Relaxed crystal structures

CaGeN (P4/nmm), relaxed in HSE06:
{"group": "P4/nmm", "origin": 2, "cell": {"a": 3.636, "c": 7.189}, "sites": [["Ca", "2c", 0.25, 0.25, 0.1542], ["Ge", "2c", 0.25, 0.25, 0.5693], ["N", "2c", 0.25, 0.25, 0.8237]]}

Sc3GeN2 (P63/mmc), relaxed in HSE06:
{"group": "P6_3/mmc", "cell": {"a": 3.213, "c": 18.634}, "sites": [["Sc", "2a", 0, 0, 0], ["Sc", "4f", "1/3", "2/3", 0.1336], ["Ge", "2b", 0, 0, 0.25], ["N", "4f", "1/3", "2/3", 0.5712]]}

BaMg3GeN4 (Cm), relaxed in HSE06:
{"group": "Cm", "cell": {"a": 11.918, "b": 3.41, "c": 8.448, "beta": 134.64}, "sites": [["Ba", "2a", 0, 0, 0], ["Mg", "2a", 0.186, 0, 0.5593], ["Mg", "2a", 0.3805, 0, 0.2003], ["Mg", "2a", 0.6518, 0, 0.8317], ["Ge", "2a", 0.8116, 0, 0.447], ["N", "2a", 0.2598, 0, 0.8612], ["N", "2a", 0.4057, 0, 0.6213], ["N", "2a", 0.6207, 0, 0.3721], ["N", "2a", 0.7858, 0, 0.2073]]}

BaMg3GeN4 (P-1), relaxed in HSE06:
{"group": "P-1", "cell": {"a": 6.155, "b": 7.902, "c": 10.5, "alpha": 83.12, "beta": 76.59, "gamma": 79.43}, "sites": [["Ba", "2i", -0.0137, 0.1195, 0.1274], ["Ba", "2i", -0.0105, 0.3708, 0.3739], ["Ge", "2i", 0.5619, 0.7085, 0.8666], ["Ge", "2i", 0.1667, 0.2067, 0.6483], ["Mg", "2i", 0.5414, 0.9344, 0.1267], ["Mg", "2i", 0.5246, 0.1771, 0.3842], ["Mg", "2i", 0.5569, 0.4485, 0.626], ["Mg", "2i", 0.1966, 0.4451, 0.8968], ["Mg", "2i", 0.1939, 0.6775, 0.1457], ["Mg", "2i", 0.1814, 0.9438, 0.3967], ["N", "2i", 0.6573, 0.8922, 0.7414], ["N", "2i", 0.8248, 0.5668, 0.9027], ["N", "2i", 0.3811, 0.8328, 0.006], ["N", "2i", 0.3918, 0.6119, 0.7738], ["N", "2i", 0.8534, 0.2983, 0.651], ["N", "2i", 0.354, 0.3444, 0.5304], ["N", "2i", 0.17, 0.2135, 0.8263], ["N", "2i", 0.1835, 0.9866, 0.591]]}
